Relaxed surfaces of SrHfO3 (I4/mcm)

Miller indices refer to the conventional cell with roughly a = 5.7 Å, c = 8.3 Å. A slab's termination, or an adsorbate's site, needn't be the most stable one. Unless it was free, the lattice is the bulk crystal's, which may come from another functional.

A (100) slab with NH3 added as an adsorbate (3 H, 6 Hf, 1 N, 18 O and 6 Sr atoms), relaxed in r2SCAN with the first 18 atoms held:
34
Lattice="5.7427 0 0 0 8.2943 0 0 0 23.3921" pbc="T T F"
O 1.782 0 6.613
O 3.96 4.147 6.613
Sr 2.871 2.074 7.5
Sr 2.871 6.221 7.5
Hf 0.184 0 7.684
O 0 2.074 7.66
Hf 5.559 4.147 7.684
O 0 6.221 7.66
O 3.964 0 8.649
O 1.779 4.147 8.649
O 1.079 0 9.419
O 4.663 4.147 9.419
Hf 2.871 0 10.446
Sr 0 2.074 10.446
O 2.871 2.074 10.446
Hf 2.871 4.147 10.446
Sr 0 6.221 10.446
O 2.871 6.221 10.446
O 4.656 0 11.491
O 1.121 4.148 11.533
O 4.015 4.146 12.207
O 1.779 8.292 12.225
Hf 5.565 0.001 13.218
O 0.078 2.056 13.255
Sr 2.85 2.074 13.286
Hf 0.162 4.148 13.318
O 0.068 6.238 13.259
Sr 2.856 6.223 13.289
O 3.953 0.006 14.283
O 1.831 4.15 14.347
H 3.462 4.134 15.155
N 4.499 4.126 15.299
H 4.738 3.302 15.842
H 4.745 4.921 15.879

A (100) slab (6 Hf, 18 O and 6 Sr atoms), relaxed in r2SCAN with the first 18 atoms held:
30
Lattice="5.7427 0 0 0 8.2943 0 0 0 23.3921" pbc="T T F"
O 1.782 0 6.613
O 3.96 4.147 6.613
Sr 2.871 2.074 7.5
Sr 2.871 6.221 7.5
Hf 0.184 0 7.684
O 0 2.074 7.66
Hf 5.559 4.147 7.684
O 0 6.221 7.66
O 3.964 0 8.649
O 1.779 4.147 8.649
O 1.079 0 9.419
O 4.663 4.147 9.419
Hf 2.871 0 10.446
Sr 0 2.074 10.446
O 2.871 2.074 10.446
Hf 2.871 4.147 10.446
Sr 0 6.221 10.446
O 2.871 6.221 10.446
O 4.664 0 11.473
O 1.078 4.147 11.473
O 1.775 -0.001 12.242
O 3.961 4.146 12.245
O 5.739 2.073 13.236
Hf 0.183 4.146 13.207
O 5.74 6.22 13.236
Hf 5.555 8.293 13.208
Sr 2.869 2.073 13.397
Sr 2.869 6.219 13.396
O 1.78 4.146 14.28
O 3.954 8.293 14.278
